Relaxed point defects in Li2Zn3Sn2S8 (P-4)

Each is one defect in a periodic cell, named by the atoms that it adds and removes. Nearby atoms may have rearranged, and its site needn't be the most stable one. Unless it was free, the lattice is the bulk crystal's, which may come from another functional.

One S vacancy (Li8S31Sn8Zn12, charge +2), relaxed in r2SCAN:
59
Lattice="10.7993 0 0 0 10.7993 0 0 0 11.1598" pbc="T T T"
Li 0.013 5.425 0.007
S 4.167 9.351 1.438
S 6.726 1.308 1.452
S 1.34 1.357 1.472
S 4.08 3.985 1.467
S 9.523 4.003 1.485
S 1.343 6.808 1.516
S 6.754 6.755 1.492
S 9.525 9.403 1.495
Sn 2.331 10.307 2.508
Zn 5.806 3.019 2.585
Zn 10.753 2.649 2.934
Sn 2.745 5.408 2.9
Sn 8.183 5.422 2.903
Zn 10.728 8.021 2.949
Sn 8.124 10.768 2.911
Zn 5.474 8.029 2.962
S 9.514 1.306 4.347
S 1.295 4.045 4.269
S 6.705 4.116 4.328
S 6.655 9.498 4.338
S 4.134 6.722 4.35
S 9.528 6.722 4.4
S 1.23 9.473 4.392
Zn 8.106 2.696 5.603
Zn 2.711 8.054 5.634
Zn 8.086 8.131 5.619
Zn 2.414 3.041 5.97
S 6.693 1.278 6.787
S 4.128 4.18 6.837
S 6.731 6.687 6.833
S 4.045 9.543 6.812
S 9.495 9.531 6.84
S 1.298 1.299 6.854
S 9.463 4.122 6.853
S 1.322 6.662 6.859
Zn 8.074 0.005 8.21
Sn 5.402 8.12 8.247
Sn 5.423 2.693 8.273
Sn 10.743 2.708 8.326
Zn 2.708 5.428 8.292
Zn 8.092 5.414 8.265
Sn 10.784 8.087 8.294
Zn 2.696 10.797 8.26
S 4.01 1.331 9.658
S 9.366 1.307 9.686
S 1.367 4.09 9.693
S 6.774 4.085 9.69
S 4.056 6.717 9.677
S 9.411 6.713 9.707
S 1.368 9.494 9.692
S 6.77 9.5 9.664
Li 5.379 0.031 11.073
Li 10.74 0.005 11.098
Li 2.715 2.695 11.096
Li 8.101 2.709 11.148
Li 5.408 5.41 11.145
Li 2.702 8.043 11.066
Li 8.09 8.12 11.144

One S vacancy (Li8S31Sn8Zn12, charge -2), relaxed in r2SCAN:
59
Lattice="10.7993 0 0 0 10.7993 0 0 0 11.1598" pbc="T T T"
Li 10.733 0.017 0.031
Li 7.956 2.734 0.072
S 4.074 3.965 1.448
S 1.298 6.744 1.387
S 1.336 1.295 1.518
S 6.623 1.284 1.507
S 9.45 4.011 1.502
S 6.704 6.743 1.491
S 9.469 9.346 1.471
S 4.013 9.418 1.49
Zn 5.614 2.875 2.731
Zn 0.057 2.64 2.838
Sn 2.717 5.445 2.817
Zn 5.346 8.153 2.821
Sn 8.126 5.424 2.92
Zn 0.087 8.101 2.87
Sn 8.139 10.766 2.879
Sn 3.01 0.292 3.194
S 1.3 4.135 4.247
S 1.333 9.409 4.228
S 9.501 1.342 4.297
S 6.672 4.062 4.342
S 4.132 6.711 4.275
S 9.523 6.771 4.323
S 6.667 9.481 4.297
Zn 2.655 8.087 5.522
Zn 8.093 8.138 5.591
Zn 8.142 2.699 5.657
Zn 2.607 3.088 5.828
S 1.85 1.11 6.244
S 6.662 1.293 6.83
S 4.151 9.38 6.785
S 9.521 4.004 6.904
S 4.146 4.312 6.909
S 6.82 6.644 6.854
S 1.311 6.692 6.858
S 9.391 9.588 6.89
Zn 2.808 0.059 8.031
Zn 8.239 5.336 8.233
Sn 0.052 2.22 8.347
Sn 5.406 2.745 8.292
Sn 5.384 7.97 8.276
Sn 0.005 8.169 8.252
Zn 7.982 -0.001 8.379
Zn 2.578 5.4 8.378
S 4.003 1.336 9.632
S 1.385 9.637 9.559
S 1.352 4.064 9.717
S 6.756 4.159 9.696
S 3.941 6.727 9.742
S 9.451 6.769 9.685
S 6.654 9.404 9.706
S 9.042 1.156 10.003
Li 10.783 5.337 11.102
Li 8.052 8.097 11.141
Li 2.647 8.241 11.146
Li 2.58 2.66 11.155
Li 5.348 5.427 11.155
Li 5.274 10.719 11.153

One S vacancy (Li8S31Sn8Zn12, charge +1, atomic moments summing to 0.6 μB), loosely relaxed in r2SCAN:
59
Lattice="10.7993 0 0 0 10.7993 0 0 0 11.1598" pbc="T T T"
Li 8.124 2.724 0.002
Li 0.012 5.425 0.023
Li 8.092 8.127 0.002
S 6.761 1.316 1.445
S 1.342 1.475 1.424
S 4.264 9.367 1.419
S 4.106 4.01 1.454
S 9.509 4.026 1.5
S 6.757 6.77 1.509
S 9.526 9.386 1.534
S 1.344 6.778 1.551
Sn 2.031 10.025 2.101
Zn 5.801 3.003 2.575
Zn 0.001 2.634 2.893
Sn 2.765 5.396 2.923
Sn 8.158 5.425 2.912
Zn 5.427 8.081 2.942
Sn 8.126 10.764 2.93
Zn 10.748 8.017 3.067
S 9.522 1.327 4.337
S 1.296 4.051 4.289
S 6.687 4.096 4.33
S 4.149 6.722 4.36
S 9.508 6.679 4.437
S 1.264 9.495 4.356
S 6.666 9.496 4.358
Zn 8.11 2.693 5.591
Zn 2.694 8.112 5.558
Zn 8.086 8.124 5.622
Zn 2.409 3.014 5.959
S 6.691 1.285 6.792
S 4.125 4.16 6.83
S 1.341 6.691 6.849
S 6.732 6.684 6.849
S 4.041 9.538 6.841
S 1.292 1.286 6.873
S 9.458 4.114 6.865
S 9.487 9.527 6.852
Zn 8.064 10.794 8.209
Sn 5.421 2.693 8.281
Sn 10.744 2.701 8.336
Zn 2.702 5.43 8.262
Zn 8.098 5.419 8.279
Sn 0.003 8.096 8.293
Sn 5.393 8.113 8.259
Zn 2.696 10.793 8.289
S 4.017 1.34 9.677
S 9.351 1.302 9.684
S 1.365 4.108 9.677
S 6.776 4.085 9.698
S 4.05 6.692 9.667
S 9.421 6.724 9.709
S 1.368 9.492 9.723
S 6.769 9.498 9.663
Li 5.385 0.02 11.102
Li 10.747 0.08 11.146
Li 2.707 2.722 11.109
Li 2.792 8.044 11.115
Li 5.429 5.439 11.158

One Zn vacancy (Li8S32Sn8Zn11, charge -2), loosely relaxed in r2SCAN:
59
Lattice="10.7993 0 0 0 10.7993 0 0 0 11.1598" pbc="T T T"
Li 5.387 5.419 0.024
Li 2.692 8.111 0.023
Li 8.08 8.102 0.02
Li 5.387 10.796 0.026
Li 0.004 0.026 0.059
Li 2.656 2.695 0.054
Li 8.106 2.725 0.052
Li 10.77 5.397 0.054
S 1.306 1.378 1.444
S 9.501 4.004 1.425
S 6.71 1.349 1.48
S 4.096 4.034 1.475
S 1.348 6.765 1.49
S 6.707 6.777 1.47
S 4.101 9.403 1.466
S 9.459 9.414 1.478
Sn 2.661 0.056 2.797
Sn 8.157 5.321 2.789
Sn 8.143 0.04 2.941
Zn 5.402 2.694 2.896
Zn 0.002 8.095 2.886
Zn 5.41 8.098 2.889
Sn 2.667 5.336 2.95
S 4.113 1.313 4.297
S 9.528 1.291 4.348
S 6.685 4.087 4.292
S 4.138 6.746 4.298
S 9.494 6.72 4.273
S 1.302 9.473 4.283
S 6.662 9.461 4.312
S 1.265 4.126 4.378
Zn 8.111 2.649 5.48
Zn 2.684 2.743 5.482
Zn 2.706 8.1 5.525
Zn 8.099 8.092 5.523
S 1.336 6.692 6.835
S 9.46 9.503 6.841
S 1.375 1.301 6.85
S 6.726 1.291 6.854
S 4.078 4.093 6.866
S 9.429 4.085 6.859
S 6.754 6.679 6.857
S 4.043 9.51 6.874
Zn 8.102 0.005 8.246
Zn 2.696 5.388 8.241
Zn 2.692 0.011 8.298
Sn 0.003 2.689 8.271
Sn 5.406 2.69 8.299
Zn 8.108 5.384 8.288
Sn 0.001 8.096 8.274
Sn 5.404 8.091 8.27
S 4.016 1.329 9.723
S 9.416 1.312 9.688
S 1.361 4.101 9.682
S 6.764 4.089 9.715
S 4.013 6.72 9.682
S 9.429 6.722 9.702
S 1.348 9.49 9.706
S 6.763 9.491 9.683

One Sn vacancy (Li8S32Sn7Zn12, charge -4), relaxed in r2SCAN:
59
Lattice="10.7993 0 0 0 10.7993 0 0 0 11.1598" pbc="T T T"
S 4.12 4.012 1.45
S 1.322 1.354 1.48
S 6.687 1.368 1.459
S 9.491 4.023 1.462
S 1.308 6.779 1.479
S 6.731 6.762 1.469
S 4.074 9.423 1.469
S 9.504 9.394 1.463
Sn 8.122 0.016 2.843
Sn 2.701 0.015 2.915
Zn 0.005 2.698 2.904
Zn 5.406 2.697 2.891
Sn 2.689 5.354 2.853
Sn 8.11 5.358 2.902
Zn 0.008 8.095 2.899
Zn 5.405 8.094 2.877
S 4.118 1.366 4.294
S 9.47 1.353 4.294
S 1.299 4.068 4.314
S 6.657 4.06 4.3
S 4.079 6.751 4.274
S 9.501 6.755 4.294
S 1.276 9.459 4.312
S 6.705 9.46 4.279
Zn 2.696 8.12 5.634
Zn 8.099 8.088 5.631
Zn 8.162 2.792 5.747
Zn 2.612 2.604 5.756
S 1.256 1.25 6.809
S 9.543 4.132 6.79
S 6.736 1.276 6.856
S 4.061 4.111 6.86
S 1.358 6.687 6.864
S 6.741 6.67 6.853
S 4.057 9.527 6.869
S 9.441 9.506 6.876
Zn 2.575 0.148 8.175
Zn 8.231 5.25 8.154
Sn 5.401 2.694 8.282
Sn 0.007 8.095 8.288
Sn 5.401 8.092 8.261
Zn 8.207 0.141 8.399
Zn 2.594 5.255 8.395
S 4.042 1.294 9.693
S 6.756 4.109 9.68
S 4.037 6.725 9.671
S 9.397 6.727 9.68
S 1.398 9.468 9.689
S 6.756 9.473 9.666
S 9.39 1.279 9.825
S 1.41 4.112 9.816
Li 10.75 0.026 11.082
Li 8.116 2.644 11.073
Li 2.661 2.75 11.08
Li 0.053 5.379 11.071
Li 5.38 5.415 11.117
Li 2.694 8.067 11.122
Li 8.092 8.129 11.114
Li 5.414 10.784 11.119

One interstitial S atom (Li8S33Sn8Zn12, charge -2), loosely relaxed in r2SCAN:
61
Lattice="10.7993 0 0 0 10.7993 0 0 0 11.1598" pbc="T T T"
Li 2.592 2.701 0.011
Li 8.122 2.734 0.046
Li 5.44 5.45 0.04
Li 10.708 5.392 0.037
Li 8.005 8.072 0.033
Li 5.41 10.727 0.02
S 1.027 1.401 1.228
S 4.149 9.167 1.276
S 4.083 4.08 1.424
S 1.262 6.749 1.431
S 9.423 9.373 1.448
S 6.761 1.383 1.476
S 9.47 4.043 1.53
S 6.731 6.751 1.552
Sn 3.347 0.67 2.128
Zn 0.044 2.625 2.847
Sn 2.691 5.422 2.848
Zn 10.798 8.101 2.84
Zn 5.424 2.78 2.893
Zn 5.338 8.133 2.886
Sn 8.116 10.797 2.894
Sn 8.142 5.423 2.959
S 9.529 1.314 4.336
S 1.296 4.055 4.27
S 4.088 6.708 4.321
S 6.653 9.496 4.318
S 2.583 10.739 4.332
S 6.715 4.119 4.354
S 9.537 6.784 4.352
S 1.002 9.233 4.519
S 4.504 1.662 4.637
Zn 8.094 2.687 5.575
Zn 2.793 2.796 5.56
Zn 2.583 7.972 5.573
Zn 8.067 8.126 5.577
S 4.007 9.433 6.833
S 6.775 1.287 6.918
S 1.352 1.384 6.865
S 9.436 4.101 6.887
S 6.722 6.702 6.871
S 9.407 9.513 6.908
S 4.051 4.223 6.986
S 1.306 6.57 6.951
Zn 2.688 0.004 8.213
Zn 8.086 0.001 8.325
Sn 5.382 2.703 8.291
Sn 10.795 2.705 8.333
Zn 8.065 5.393 8.28
Sn 5.351 8.095 8.313
Sn 10.763 8.066 8.275
Zn 2.681 5.399 8.418
S 1.332 9.488 9.645
S 4.004 1.303 9.689
S 9.372 1.338 9.712
S 6.759 4.084 9.724
S 9.368 6.721 9.72
S 6.763 9.47 9.704
S 1.308 4.116 9.777
S 4.027 6.709 9.77
Li 2.623 8.083 11.127
Li 10.675 10.727 11.094

One interstitial S atom (Li8S33Sn8Zn12, charge -1, atomic moments summing to 0.7 μB), loosely relaxed in r2SCAN:
61
Lattice="10.7993 0 0 0 10.7993 0 0 0 11.1598" pbc="T T T"
Li 8.108 2.735 0.027
Li 5.444 5.442 0.024
Li 10.722 5.402 0.028
Li 8.021 8.103 0.019
S 1.163 1.467 1.272
S 4.187 9.267 1.315
S 4.106 4.058 1.422
S 1.303 6.756 1.405
S 9.438 9.428 1.428
S 6.732 1.411 1.48
S 9.483 4.029 1.509
S 6.734 6.767 1.526
Sn 3.25 0.558 2.351
Sn 2.695 5.404 2.84
Zn 10.738 8.046 2.761
Sn 8.098 0.011 2.891
Zn 0.046 2.655 2.877
Zn 5.534 2.901 2.889
Sn 8.151 5.427 2.915
Zn 5.376 8.129 2.901
S 9.533 1.317 4.322
S 1.29 4.08 4.288
S 4.102 6.706 4.297
S 9.521 6.768 4.334
S 6.66 9.499 4.326
S 4.411 1.655 4.421
S 6.752 4.171 4.381
S 2.274 10.595 4.404
S 0.909 9.047 4.56
Zn 8.114 2.689 5.588
Zn 2.765 2.769 5.564
Zn 2.601 7.88 5.628
Zn 8.076 8.123 5.589
S 3.986 9.411 6.826
S 6.741 1.286 6.872
S 1.342 1.376 6.883
S 9.445 4.11 6.886
S 6.721 6.696 6.864
S 9.404 9.518 6.923
S 4.051 4.185 6.952
S 1.283 6.535 6.99
Zn 2.689 10.795 8.219
Zn 8.068 0.013 8.313
Sn 5.396 2.704 8.289
Sn 10.797 2.721 8.343
Zn 8.074 5.404 8.277
Sn 5.365 8.097 8.302
Sn 10.759 8.071 8.299
Zn 2.697 5.38 8.421
S 4.015 1.301 9.683
S 9.378 1.338 9.715
S 6.763 4.088 9.714
S 9.364 6.724 9.734
S 1.339 9.497 9.66
S 6.753 9.485 9.699
S 1.322 4.112 9.791
S 4.037 6.72 9.768
Li 2.67 2.728 11.127
Li 2.657 8.125 11.127
Li 5.429 10.781 11.149
Li 10.744 10.786 11.113

One interstitial Zn atom (Li8S32Sn8Zn13, charge +2), relaxed in r2SCAN:
61
Lattice="10.7993 0 0 0 10.7993 0 0 0 11.1598" pbc="T T T"
S 9.518 9.435 1.448
S 1.319 1.407 1.455
S 6.723 1.411 1.461
S 4.113 4.031 1.456
S 9.501 4.039 1.452
S 1.343 6.798 1.453
S 6.732 6.808 1.464
S 4.115 9.431 1.454
Sn 2.785 0.079 2.803
Zn 0.089 2.807 2.843
Zn 10.758 8.043 2.837
Sn 8.058 10.759 2.806
Zn 5.423 2.739 2.898
Sn 2.742 5.424 2.855
Sn 8.101 5.404 2.858
Zn 5.416 8.106 2.896
S 1.35 9.448 4.248
S 4.147 1.342 4.318
S 9.476 1.413 4.252
S 1.29 4.139 4.315
S 6.672 4.117 4.318
S 4.139 6.749 4.306
S 9.53 6.73 4.303
S 6.672 9.52 4.32
Zn 2.765 2.79 5.487
Zn 8.056 8.066 5.483
Zn 0.01 0.03 5.56
Zn 8.046 2.786 5.63
Zn 2.775 8.075 5.628
S 6.72 1.309 6.815
S 4.082 4.148 6.823
S 9.488 4.166 6.811
S 1.335 6.689 6.801
S 6.739 6.701 6.815
S 4.105 9.548 6.817
S 1.404 1.358 6.875
S 9.417 9.501 6.876
Zn 2.723 5.422 8.235
Zn 8.097 5.437 8.237
Zn 8.033 0.097 8.297
Sn 5.408 2.743 8.269
Sn 10.751 2.783 8.308
Sn 0.076 8.068 8.306
Sn 5.422 8.109 8.264
Zn 2.795 10.76 8.297
S 9.423 1.346 9.684
S 4.024 1.364 9.679
S 1.379 4.127 9.667
S 6.784 4.129 9.668
S 4.02 6.747 9.665
S 9.424 6.752 9.666
S 1.382 9.53 9.677
S 6.777 9.514 9.677
Li 0.002 0.038 11.144
Li 5.399 0.041 11.135
Li 8.09 2.749 11.146
Li 2.702 2.751 11.142
Li 5.402 5.441 11.145
Li 2.711 8.133 11.142
Li 8.098 8.131 11.14
Li -0.001 5.44 11.151

One interstitial Sn atom (Li8S32Sn9Zn12, charge +4), relaxed in r2SCAN:
61
Lattice="10.7993 0 0 0 10.7993 0 0 0 11.1598" pbc="T T T"
Li 0.013 5.418 0.014
S 1.379 6.786 1.441
S 4.158 9.406 1.444
S 9.554 9.41 1.439
S 1.333 1.39 1.451
S 6.738 1.399 1.462
S 4.137 4.001 1.462
S 9.506 4.009 1.451
S 6.756 6.791 1.466
Sn 2.891 0.134 2.734
Sn 8.002 10.658 2.737
Zn 0.182 2.877 2.784
Sn 2.779 5.414 2.842
Zn 10.696 7.917 2.771
Zn 5.452 2.732 2.905
Sn 8.106 5.378 2.852
Zn 5.443 8.077 2.894
S 9.43 1.443 4.201
S 1.44 9.366 4.19
S 4.198 1.315 4.34
S 6.681 4.106 4.328
S 1.313 4.153 4.322
S 4.183 6.72 4.304
S 9.546 6.68 4.319
S 6.659 9.514 4.343
Zn 2.843 2.834 5.412
Zn 8.007 7.984 5.411
Sn 0.039 0.002 5.558
Zn 7.992 2.821 5.71
Zn 2.877 7.979 5.709
S 6.703 1.285 6.819
S 4.105 4.139 6.818
S 9.519 4.168 6.788
S 1.351 6.636 6.785
S 6.755 6.671 6.812
S 4.166 9.518 6.816
S 1.466 1.399 6.94
S 9.397 9.422 6.943
Zn 2.764 5.398 8.238
Zn 8.102 5.408 8.224
Sn 5.409 2.736 8.283
Sn 5.462 8.073 8.287
Zn 7.971 0.154 8.362
Sn 10.695 2.849 8.387
Sn 0.175 7.96 8.382
Zn 2.912 10.654 8.363
S 9.437 1.324 9.703
S 4.033 1.35 9.689
S 1.41 4.122 9.679
S 6.807 4.108 9.66
S 4.038 6.728 9.668
S 9.434 6.709 9.668
S 1.406 9.517 9.689
S 6.817 9.482 9.691
Li 0.025 0.025 11.145
Li 5.43 0.031 11.116
Li 2.721 2.743 11.146
Li 8.092 2.735 11.147
Li 5.423 5.417 11.146
Li 2.748 8.118 11.142
Li 8.127 8.092 11.141

One interstitial Sn atom (Li8S32Sn9Zn12, charge +2), loosely relaxed in r2SCAN:
61
Lattice="10.7993 0 0 0 10.7993 0 0 0 11.1598" pbc="T T T"
Li 5.343 10.726 0.003
Li 0.039 5.444 0.054
S 1.329 1.364 1.436
S 6.617 1.369 1.364
S 9.478 4.046 1.366
S 9.487 9.396 1.432
S 4.076 4.047 1.462
S 1.313 6.836 1.497
S 6.689 6.793 1.472
S 4.058 9.388 1.512
Zn 0.097 2.835 2.732
Sn 7.952 10.721 2.707
Sn 8.081 5.368 2.812
Sn 2.753 0.068 2.856
Zn 5.405 2.724 2.852
Sn 2.715 5.441 2.865
Zn 5.383 8.07 2.929
Zn 10.706 8.053 2.884
S 9.26 1.571 3.939
S 4.171 1.339 4.315
S 1.289 4.089 4.291
S 6.622 4.129 4.288
S 4.101 6.738 4.349
S 9.505 6.66 4.292
S 1.279 9.483 4.336
S 6.664 9.481 4.323
Zn 7.956 7.902 5.45
Zn 2.872 2.873 5.469
Zn 7.99 2.775 5.594
Zn 2.74 8.067 5.679
Sn 10.556 0.288 5.858
S 6.744 1.252 6.828
S 9.505 4.089 6.808
S 4.198 4.184 6.846
S 1.352 6.61 6.826
S 6.675 6.565 6.836
S 4.127 9.501 6.855
S 9.214 9.121 7.05
S 1.767 1.563 7.095
Zn 8.097 5.342 8.249
Zn 8.021 0.002 8.326
Sn 5.424 2.682 8.295
Zn 2.789 5.394 8.263
Sn 5.439 8.039 8.29
Sn 0.045 2.815 8.364
Sn 0.057 7.893 8.384
Zn 2.87 10.692 8.387
S 9.484 1.286 9.628
S 6.796 4.06 9.698
S 1.425 4.179 9.748
S 4.027 6.73 9.719
S 1.349 9.464 9.66
S 6.751 9.457 9.729
S 4.077 1.321 9.76
S 9.401 6.599 9.752
Li 8.108 2.649 11.112
Li 5.411 5.397 11.148
Li 8.09 8.055 11.143
Li 0.003 10.783 11.143
Li 2.721 2.725 11.156
Li 2.686 8.12 11.157

One interstitial Sn atom (Li8S32Sn9Zn12, charge +3, atomic moments summing to 0.7 μB), loosely relaxed in r2SCAN:
61
Lattice="10.7993 0 0 0 10.7993 0 0 0 11.1598" pbc="T T T"
Li 0.018 5.418 0.015
S 6.694 1.406 1.424
S 9.507 4.026 1.422
S 1.378 6.772 1.419
S 4.187 9.394 1.418
S 9.537 9.426 1.447
S 1.346 1.375 1.455
S 4.13 4.011 1.452
S 6.755 6.787 1.456
Sn 2.884 0.076 2.741
Sn 8.002 10.724 2.738
Zn 0.146 2.848 2.783
Sn 2.77 5.415 2.841
Sn 8.112 5.38 2.844
Zn 10.742 7.958 2.776
Zn 5.445 2.741 2.897
Zn 5.451 8.075 2.894
S 9.351 1.531 4.124
S 1.513 9.291 4.13
S 4.179 1.328 4.32
S 1.315 4.127 4.31
S 6.664 4.134 4.321
S 4.201 6.695 4.302
S 9.55 6.7 4.299
S 6.684 9.506 4.328
Sn 0.036 0.01 5.542
Zn 2.838 2.831 5.46
Zn 8.027 7.989 5.451
Zn 7.993 2.816 5.678
Zn 2.872 7.989 5.678
S 6.726 1.28 6.83
S 4.137 4.163 6.829
S 9.512 4.152 6.807
S 1.358 6.652 6.803
S 6.736 6.651 6.818
S 4.14 9.523 6.838
S 1.536 1.459 6.999
S 9.333 9.356 7.002
Zn 2.763 5.404 8.246
Zn 8.101 5.403 8.238
Sn 5.418 2.726 8.285
Sn 5.46 8.076 8.287
Zn 7.998 0.107 8.359
Sn 10.753 2.84 8.381
Sn 0.119 7.964 8.377
Zn 2.868 10.7 8.363
S 9.45 1.331 9.691
S 4.051 1.351 9.712
S 1.417 4.15 9.71
S 6.802 4.103 9.673
S 4.045 6.727 9.676
S 9.429 6.678 9.703
S 1.391 9.501 9.687
S 6.799 9.477 9.713
Li 0.023 0.021 11.146
Li 5.425 0.02 11.113
Li 8.096 2.725 11.14
Li 5.424 5.416 11.147
Li 2.747 8.118 11.137
Li 8.132 8.095 11.149
Li 2.718 2.737 11.152

One interstitial Sn atom (Li8S32Sn9Zn12, charge +1, atomic moments summing to 0.7 μB), relaxed in r2SCAN:
61
Lattice="10.7993 0 0 0 10.7993 0 0 0 11.1598" pbc="T T T"
Li 2.702 8.136 0.019
Li 0.065 5.441 0.067
S 1.362 1.427 1.303
S 6.652 1.404 1.342
S 4.102 4.098 1.442
S 9.483 4.061 1.361
S 4.121 9.393 1.432
S 9.499 9.389 1.43
S 6.706 6.797 1.479
S 1.295 6.871 1.526
Zn 0.158 2.815 2.644
Sn 7.96 10.729 2.681
Zn 5.416 2.757 2.834
Sn 8.095 5.374 2.813
Sn 2.734 0.06 2.887
Sn 2.716 5.46 2.857
Zn 5.355 8.107 2.881
Zn 10.686 8.079 2.958
S 9.306 1.565 3.904
S 4.301 1.411 4.315
S 1.316 4.067 4.262
S 6.652 4.125 4.284
S 9.5 6.632 4.316
S 4.056 6.804 4.341
S 6.684 9.477 4.307
S 1.035 9.403 4.556
Zn 2.943 2.866 5.42
Zn 7.944 7.883 5.446
Zn 8.013 2.757 5.57
Zn 2.638 8.077 5.698
Sn 10.427 0.278 5.965
S 6.761 1.245 6.832
S 9.502 4.085 6.816
S 6.658 6.552 6.846
S 4.109 9.476 6.846
S 4.19 4.2 6.859
S 1.346 6.545 6.87
S 1.774 1.54 7.035
S 9.142 9.053 7.129
Sn 5.428 2.684 8.267
Sn 0.045 2.767 8.331
Zn 8.099 5.341 8.255
Zn 2.783 5.358 8.299
Sn 5.418 8.033 8.293
Zn 7.999 0 8.366
Sn 0.057 7.866 8.393
Zn 2.87 10.699 8.368
S 9.485 1.274 9.642
S 1.35 9.459 9.645
S 4.085 1.329 9.73
S 1.403 4.138 9.738
S 6.789 4.054 9.691
S 4.015 6.722 9.726
S 6.727 9.444 9.743
S 9.404 6.579 9.774
Li 8.138 2.672 11.1
Li 2.767 2.758 11.134
Li 5.437 5.427 11.141
Li 8.092 8.054 11.152
Li 0.024 10.793 11.154
Li 5.357 10.76 11.158

S in place of one Li atom (Li7S33Sn8Zn12, charge +1), relaxed in r2SCAN:
60
Lattice="10.7993 0 0 0 10.7993 0 0 0 11.1598" pbc="T T T"
Li 5.404 0.006 0.049
Li 5.386 5.41 0.019
Li 8.159 2.637 0.069
Li 2.644 2.658 0.098
Li 10.785 5.424 0.053
Li 2.591 8.219 0.14
Li 8.145 8.188 0.052
S 6.779 1.324 1.504
S 4.111 3.989 1.462
S 9.538 3.978 1.492
S 1.306 6.774 1.536
S 6.739 6.775 1.453
S 4.09 9.434 1.507
S 1.331 1.325 1.58
S 9.509 9.299 1.683
Zn 5.44 2.674 2.889
Sn 2.74 5.375 2.878
Sn 8.115 5.374 2.853
Zn 5.417 8.087 2.885
Sn 2.73 0.01 2.961
Zn 0.056 2.667 2.957
Sn 8.128 10.748 2.969
Zn 0.044 8.042 3.071
S 1.313 4.098 4.346
S 6.662 4.1 4.298
S 4.155 6.706 4.311
S 4.205 1.324 4.359
S 9.516 1.336 4.38
S 9.496 6.634 4.383
S 1.32 9.474 4.419
S 6.618 9.465 4.362
Zn 8.072 2.726 5.526
Zn 2.81 2.761 5.511
Zn 7.995 8 5.508
Zn 2.745 8.068 5.556
S 1.374 1.344 6.747
S 9.412 9.446 6.717
S 6.656 1.325 6.778
S 9.407 4.191 6.821
S 1.39 6.627 6.842
S 4.087 4.161 6.904
S 6.663 6.656 6.897
S 4.039 9.487 6.905
Zn 7.92 10.653 8.014
Zn 2.817 0.202 8.139
Sn 0.154 2.899 8.099
Sn 10.659 7.948 8.107
Sn 5.402 2.712 8.304
Zn 2.754 5.432 8.342
Zn 8.038 5.4 8.309
Sn 5.384 8.096 8.345
S 9.415 1.303 9.274
S 1.167 9.618 9.473
S 4.016 1.335 9.726
S 6.811 4.027 9.743
S 1.389 4.112 9.731
S 9.391 6.719 9.709
S 6.789 9.522 9.682
S 3.942 6.82 9.793
S 10.422 10.659 10.408

S in place of one Li atom (Li7S33Sn8Zn12, charge +3), relaxed in r2SCAN:
60
Lattice="10.7993 0 0 0 10.7993 0 0 0 11.1598" pbc="T T T"
Li 5.392 0.01 0.038
Li 5.388 5.412 0.01
Li 10.781 5.406 0.044
Li 8.032 8.094 0
Li 8.116 2.671 0.118
Li 2.651 8.167 0.109
S 6.716 1.363 1.512
S 4.111 4.006 1.507
S 9.507 4.008 1.508
S 1.296 6.784 1.496
S 6.711 6.771 1.517
S 4.09 9.432 1.504
S 1.418 1.496 1.606
S 9.381 9.305 1.595
Zn 5.428 2.706 2.942
Sn 2.717 5.412 2.875
Sn 8.097 5.374 2.906
Zn 5.39 8.089 2.923
Sn 8.06 0.011 2.962
Zn 10.764 2.712 2.974
Zn 0.025 8.073 2.974
Sn 2.756 10.788 2.968
S 1.303 4.098 4.35
S 4.129 6.709 4.34
S 4.19 1.32 4.376
S 9.53 1.305 4.368
S 6.665 4.098 4.367
S 9.51 6.699 4.353
S 1.262 9.504 4.361
S 6.618 9.475 4.375
Zn 8.098 2.701 5.533
Zn 2.802 2.763 5.519
Zn 8.017 8.029 5.514
Zn 2.699 8.099 5.507
S 1.373 1.301 6.733
S 9.441 9.485 6.744
S 1.384 6.654 6.84
S 4.055 9.478 6.843
S 6.749 1.305 6.851
S 4.104 4.147 6.888
S 9.433 4.133 6.855
S 6.709 6.641 6.872
Zn 2.882 0.209 8.085
Sn 0.18 2.84 8.111
Sn 10.62 7.925 8.104
Zn 7.934 10.592 8.094
Sn 5.435 2.717 8.307
Zn 2.755 5.405 8.314
Zn 8.047 5.366 8.305
Sn 5.38 8.06 8.3
S 9.542 1.19 9.492
S 1.255 9.601 9.497
S 4.031 1.328 9.699
S 1.382 4.109 9.711
S 9.387 6.702 9.71
S 3.948 6.788 9.749
S 6.746 9.482 9.69
S 6.823 4.033 9.756
S 0.007 10.79 10.614
Li 2.734 2.731 11.157

S in place of one Li atom (Li7S33Sn8Zn12, charge -1), loosely relaxed in r2SCAN:
60
Lattice="10.7993 0 0 0 10.7993 0 0 0 11.1598" pbc="T T T"
Li 2.655 2.606 0.036
Li 5.401 5.416 0.032
Li 2.628 8.181 0.011
Li 5.424 10.785 0.003
Li 8.151 2.482 0.152
S 6.792 6.806 1.42
S 1.312 1.225 1.485
S 4.094 3.977 1.461
S 9.528 3.98 1.453
S 1.313 6.77 1.512
S 4.123 9.382 1.482
S 6.639 1.33 1.579
S 9.518 9.297 1.719
Sn 8.142 5.391 2.828
Zn 0.058 2.609 2.853
Sn 2.723 5.371 2.863
Zn 5.451 8.066 2.883
Sn 2.75 10.79 2.901
Sn 8.1 10.757 2.939
Zn 5.394 2.702 2.953
Zn 0.07 8.038 3.072
S 9.503 1.354 4.331
S 1.315 4.031 4.289
S 6.68 4.135 4.288
S 4.154 6.685 4.291
S 4.168 1.308 4.365
S 9.53 6.622 4.377
S 6.66 9.421 4.375
S 1.364 9.457 4.392
Zn 8.097 2.759 5.538
Zn 2.766 2.713 5.562
Zn 2.764 8.05 5.584
Zn 8.095 8.023 5.573
S 6.635 1.342 6.707
S 1.417 1.275 6.792
S 9.467 4.182 6.803
S 1.368 6.662 6.848
S 4.116 9.481 6.829
S 9.486 9.466 6.782
S 4.082 4.141 6.876
S 6.735 6.645 6.888
Zn 7.983 10.731 8
Sn 0.103 2.761 8.148
Zn 2.748 10.757 8.238
Sn 5.427 2.719 8.293
Zn 2.729 5.42 8.297
Zn 8.119 5.395 8.315
Sn 0.064 8.131 8.282
Sn 5.398 8.074 8.305
S 9.093 1.573 9.277
S 6.796 9.518 9.618
S 1.379 9.558 9.646
S 4.053 1.306 9.675
S 1.406 4.076 9.693
S 6.774 4.087 9.742
S 4.005 6.737 9.747
S 9.461 6.753 9.692
S 9.505 0.354 10.896
Li 8.271 8.337 11.097
Li 0.005 5.404 11.157
